Computed properties of Ta6V2Pt (Immm)

Ta6V2Pt was built from Ta8Pd (I4/mmm; itself a constructed crystal) by replacing 25% of the Ta by V in an ordered pattern, then replacing Pd by Pt.

We optimised the atoms and lattice with plane-wave r2SCAN, keeping the symmetry. For comparison we relaxed it with the hybrid HSE06, PBEsol and the machine-learned potential PET-OMAD-S.

Computing times, on virtual CPUs of a shared AMD EPYC server
Method | k-points | One run
r2SCAN | 10×10×10 | 2.6 min on 1 CPU
PBEsol | 10×10×10 | 97 s on 1 CPU
r2SCAN+SOC | 10×10×10 | 93 s on 6 CPUs
HSE06 | 10×10×10 | 68 s on 16 CPUs
PET-OMAD-S | n/a | under 1 s on 1 CPU
One run is the wall time to compute the 9-atom cell from scratch, at fixed geometry with those k-points, plus any analysis of its bands, orbitals and charges, which differs between methods.

HSE06 tends to make a metal's bands too wide and its moments too large, so a GGA is often nearer to measurement. The density of states is a broadened average over interpolated bands, and can be 20% or more from the value at the Fermi level itself. The k-mesh alone can make changes of about 3% in the density of states, so its trend here is hardly resolved.

The crystal is orthorhombic, Immm (No. 71), with a = 3.302 Å, b = 9.467 Å, c = 9.587 Å. Its sites are Pt 2a (0, 0, 0); Ta 8l (0, 0.329, 0.336), 4i (0, 0, 0.341); V 4g (0, 0.332, 0).

Property | r2SCAN | HSE06 | PBEsol | PET-OMAD-S
Formation energy (eV/atom) | −0.192 | −0.241 | −0.170 | −0.164
Volume per atom (Å³) | 16.65 | 16.62 | 16.33 | 16.36
Bulk modulus (GPa) | n/a | n/a | 221 | 197
Density of states at E_F (states/eV per atom) | 0.81 | 0.63 | 0.82 | n/a
Shear modulus (GPa) | n/a | n/a | 77 | 56
Debye temperature from elasticity (K) | n/a | n/a | 293 | 251
Highest phonon at Γ (cm⁻¹) | n/a | n/a | 235 | 234

It has no band gap in r2SCAN, and the states at the Fermi level are mainly Ta d and V d. It has none in HSE06 either.

At 0 K, PBEsol finds no imaginary vibration at the zone centre, though PET-OMAD-S finds it unstable, with imaginary vibration in a supercell of 18 atoms (down to 43i cm⁻¹).